Relaxed crystal structures

SiCH4Br (Pbca), relaxed in HSE06:
{"group": "Pbca", "cell": {"a": 9.026, "b": 10.749, "c": 10.373}, "sites": [["Si", "8c", 0.0243, 0.1748, 0.1242], ["C", "8c", 0.061, 0.0493, 0.0041], ["H", "8c", 0.0755, 0.096, 0.9111], ["H", "8c", 0.1205, 0.7359, 0.3977], ["H", "8c", 0.1451, 0.2323, 0.6297], ["H", "8c", 0.1681, 0.0073, 0.0271], ["Br", "8c", 0.0105, 0.0909, 0.3219]]}

SiCH4Br (Pbca), relaxed in HSEsol:
{"group": "Pbca", "cell": {"a": 8.274, "b": 10.162, "c": 9.86}, "sites": [["Si", "8c", 0.0309, 0.1852, 0.1264], ["C", "8c", 0.0672, 0.0513, 0.0018], ["H", "8c", 0.0817, 0.0984, 0.9024], ["H", "8c", 0.1273, 0.7509, 0.3931], ["H", "8c", 0.1643, 0.2177, 0.6341], ["H", "8c", 0.1843, 0.0065, 0.0255], ["Br", "8c", 0.0168, 0.0934, 0.333]]}

Si6O11(C4H10N2)(OH)2 (C2/c), relaxed in HSE06:
{"group": "C2/c", "cell": {"a": 14.018, "b": 5.07, "c": 24.732, "beta": 88.92}, "sites": [["N", "8f", 0.1696, 0.1738, 0.035], ["H", "8f", 0.1156, -0.0779, 0.064], ["H", "8f", 0.097, 0.1291, 0.9626], ["H", "8f", 0.1347, 0.346, 0.0427], ["H", "8f", 0.2022, 0.4946, 0.4452], ["H", "8f", 0.1956, 0.0816, 0.4708], ["H", "8f", 0.2628, 0.2543, 0.0978], ["Si", "8f", 0.0266, 0.2043, 0.3117], ["Si", "8f", 0.074, 0.3018, 0.642], ["Si", "8f", 0.2414, 0.2523, 0.2866], ["C", "8f", 0.1701, 0.1203, 0.9769], ["C", "8f", 0.2334, 0.3078, 0.9444], ["O", "4e", 0, 0.2719, 0.25], ["O", "8f", -0.0061, 0.0905, 0.8269], ["O", "8f", 0.0258, 0.4097, 0.1482], ["O", "8f", 0.0859, 0.2476, 0.5784], ["O", "8f", 0.1405, 0.2268, 0.3185], ["O", "8f", 0.1765, 0.3077, 0.671], ["O", "8f", 0.2461, 0.0479, 0.2366]]}

SiCCl3F3 (C2/m), relaxed in HSE06:
{"group": "C2/m", "cell": {"a": 12.103, "b": 10.29, "c": 7.541, "beta": 90.99}, "sites": [["Si", "4i", 0.1942, 0, 0.2035], ["C", "4i", 0.3368, 0, 0.323], ["Cl", "4i", 0.2204, 0, 0.9402], ["Cl", "8j", 0.113, 0.1616, 0.2778], ["F", "4i", 0.3265, 0, 0.4996], ["F", "8j", 0.1039, 0.3952, 0.7196]]}

SiCCl3F3 (P21/c), relaxed in HSE06:
{"group": "P2_1/c", "cell": {"a": 9.893, "b": 6.861, "c": 14.594, "beta": 90.89}, "sites": [["Si", "4e", 0.2326, 0.051, 0.1242], ["C", "4e", 0.2741, 0.7835, 0.1228], ["Cl", "4e", 0.3725, 0.7284, 0.2217], ["Cl", "4e", 0.3668, 0.7318, 0.023], ["Cl", "4e", 0.1216, 0.6492, 0.1228], ["F", "4e", 0.1482, 0.1071, 0.0368], ["F", "4e", 0.1498, 0.101, 0.2115], ["F", "4e", 0.3667, 0.1724, 0.126]]}
